Relaxed structures from a DFT study of CH2OH adsorbed on Mo(110)

They can include metastable forms and reference structures, such as a clean host or a free molecule. Learned potentials proposed many of the starting structures, and made any amorphous part.

A slab (CH3Mo64O), relaxed in rev-vdW-DF2 with the first 32 atoms held:
69
Lattice="10.9074 0 0 -3.6358 10.2836 0 0 0 22.5" pbc="T T F"
Mo 0 0 6
Mo 2.727 0 6
Mo 5.454 0 6
Mo 8.181 0 6
Mo -0.909 2.571 6
Mo 1.818 2.571 6
Mo 4.545 2.571 6
Mo 7.272 2.571 6
Mo -1.818 5.142 6
Mo 0.909 5.142 6
Mo 3.636 5.142 6
Mo 6.363 5.142 6
Mo -2.727 7.713 6
Mo 0 7.713 6
Mo 2.727 7.713 6
Mo 5.454 7.713 6
Mo 0.909 1.285 8.226
Mo 3.636 1.285 8.226
Mo 6.363 1.285 8.226
Mo 9.089 1.285 8.226
Mo 0 3.856 8.226
Mo 2.727 3.856 8.226
Mo 5.454 3.856 8.226
Mo 8.181 3.856 8.226
Mo -0.909 6.427 8.226
Mo 1.818 6.427 8.226
Mo 4.545 6.427 8.226
Mo 7.272 6.427 8.226
Mo -1.818 8.998 8.226
Mo 0.909 8.998 8.226
Mo 3.636 8.998 8.226
Mo 6.363 8.998 8.226
Mo 0.002 0.004 10.467
Mo 8.181 0.001 10.457
Mo -0.91 2.573 10.463
Mo 1.826 2.567 10.467
Mo 4.538 2.575 10.463
Mo 7.273 2.575 10.461
Mo -1.816 5.143 10.46
Mo 0.913 5.138 10.461
Mo 3.641 5.135 10.467
Mo 6.374 5.147 10.457
Mo -2.727 7.714 10.466
Mo -0.002 7.713 10.459
Mo 2.724 7.713 10.462
Mo 5.453 7.712 10.465
Mo -0.909 10.272 10.458
Mo 1.814 10.281 10.462
Mo 6.419 1.245 12.586
Mo 0.887 1.281 12.586
Mo 3.663 1.285 12.629
Mo 9.093 1.279 12.608
Mo 5.469 3.831 12.628
Mo 8.16 3.847 12.606
Mo -0.021 3.854 12.584
Mo -0.908 6.429 12.596
Mo 4.539 6.45 12.591
Mo 7.269 6.413 12.603
Mo 1.819 6.452 12.581
Mo -1.806 9 12.603
Mo 0.91 9.023 12.606
Mo 3.642 8.993 12.611
Mo 6.364 8.994 12.598
Mo 2.718 3.861 12.662
C 3.973 2.999 14.374
H 3.879 1.964 14.795
H 4.942 3.394 14.783
O 2.85 3.766 14.936
H 3.175 4.668 15.156

A slab (CH3Mo64O), relaxed in rev-vdW-DF2 with the first 32 atoms held:
69
Lattice="10.9074 0 0 -3.6358 10.2836 0 0 0 22.5" pbc="T T F"
Mo 0 0 6
Mo 2.727 0 6
Mo 5.454 0 6
Mo 8.181 0 6
Mo -0.909 2.571 6
Mo 1.818 2.571 6
Mo 4.545 2.571 6
Mo 7.272 2.571 6
Mo -1.818 5.142 6
Mo 0.909 5.142 6
Mo 3.636 5.142 6
Mo 6.363 5.142 6
Mo -2.727 7.713 6
Mo 0 7.713 6
Mo 2.727 7.713 6
Mo 5.454 7.713 6
Mo 0.909 1.285 8.226
Mo 3.636 1.285 8.226
Mo 6.363 1.285 8.226
Mo 9.089 1.285 8.226
Mo 0 3.856 8.226
Mo 2.727 3.856 8.226
Mo 5.454 3.856 8.226
Mo 8.181 3.856 8.226
Mo -0.909 6.427 8.226
Mo 1.818 6.427 8.226
Mo 4.545 6.427 8.226
Mo 7.272 6.427 8.226
Mo -1.818 8.998 8.226
Mo 0.909 8.998 8.226
Mo 3.636 8.998 8.226
Mo 6.363 8.998 8.226
Mo 2.735 0.005 10.453
Mo 5.454 0.002 10.461
Mo 8.184 0.001 10.457
Mo 1.818 2.571 10.463
Mo 4.544 2.572 10.467
Mo 7.272 2.571 10.463
Mo 9.997 2.568 10.46
Mo 0.907 5.142 10.456
Mo 3.634 5.142 10.464
Mo 6.363 5.132 10.457
Mo 9.084 5.139 10.467
Mo -0.005 7.72 10.46
Mo 2.725 7.713 10.454
Mo 5.458 7.708 10.469
Mo 8.178 7.716 10.479
Mo -3.624 10.282 10.47
Mo 0.901 1.3 12.584
Mo 3.643 1.297 12.605
Mo 6.364 1.289 12.596
Mo 9.103 1.269 12.6
Mo 0 3.848 12.604
Mo 2.727 3.849 12.598
Mo 5.465 3.857 12.608
Mo 8.178 3.873 12.601
Mo -0.869 6.392 12.587
Mo 1.812 6.426 12.604
Mo 4.507 6.415 12.583
Mo 0.903 9.001 12.591
Mo 3.636 8.986 12.593
Mo 6.318 8.968 12.636
Mo 7.301 6.439 12.652
Mo -1.773 8.979 12.662
C 7.255 8.018 14.462
H 7.34 6.943 14.796
O -2.314 8.602 14.805
H 6.504 8.453 15.15
H -2.461 9.465 15.247

A slab (CH3Mo64O), relaxed in rev-vdW-DF2 with the first 32 atoms held:
69
Lattice="10.9074 0 0 -3.6358 10.2836 0 0 0 22.5" pbc="T T F"
Mo 0 0 6
Mo 2.727 0 6
Mo 5.454 0 6
Mo 8.181 0 6
Mo -0.909 2.571 6
Mo 1.818 2.571 6
Mo 4.545 2.571 6
Mo 7.272 2.571 6
Mo -1.818 5.142 6
Mo 0.909 5.142 6
Mo 3.636 5.142 6
Mo 6.363 5.142 6
Mo -2.727 7.713 6
Mo 0 7.713 6
Mo 2.727 7.713 6
Mo 5.454 7.713 6
Mo 0.909 1.285 8.226
Mo 3.636 1.285 8.226
Mo 6.363 1.285 8.226
Mo 9.089 1.285 8.226
Mo 0 3.856 8.226
Mo 2.727 3.856 8.226
Mo 5.454 3.856 8.226
Mo 8.181 3.856 8.226
Mo -0.909 6.427 8.226
Mo 1.818 6.427 8.226
Mo 4.545 6.427 8.226
Mo 7.272 6.427 8.226
Mo -1.818 8.998 8.226
Mo 0.909 8.998 8.226
Mo 3.636 8.998 8.226
Mo 6.363 8.998 8.226
Mo -0.004 0.01 10.459
Mo 2.725 0 10.454
Mo 8.178 0.005 10.478
Mo -0.901 2.576 10.451
Mo 1.82 2.573 10.459
Mo 4.548 2.571 10.458
Mo 7.283 2.571 10.471
Mo 0.908 5.142 10.467
Mo 3.636 5.14 10.461
Mo 6.362 5.138 10.46
Mo 9.089 5.141 10.465
Mo -0.002 7.713 10.466
Mo 2.728 7.702 10.458
Mo 5.448 7.707 10.462
Mo 8.179 7.713 10.455
Mo 1.823 10.281 10.47
Mo 0.901 1.284 12.593
Mo 3.634 1.274 12.592
Mo 6.328 1.257 12.64
Mo 5.462 3.844 12.596
Mo 0.009 3.866 12.599
Mo 2.728 3.858 12.596
Mo 8.171 3.87 12.59
Mo -0.908 6.424 12.598
Mo 1.831 6.427 12.607
Mo 4.544 6.446 12.602
Mo 7.274 6.419 12.605
Mo -1.825 8.997 12.609
Mo 0.872 8.988 12.583
Mo 3.667 9.005 12.649
Mo 6.404 8.958 12.577
Mo 9.128 1.274 12.663
C 7.266 0.316 14.468
O 8.573 0.944 14.813
H 3.665 9.528 14.813
H 6.508 0.791 15.124
H 9.171 0.277 15.21
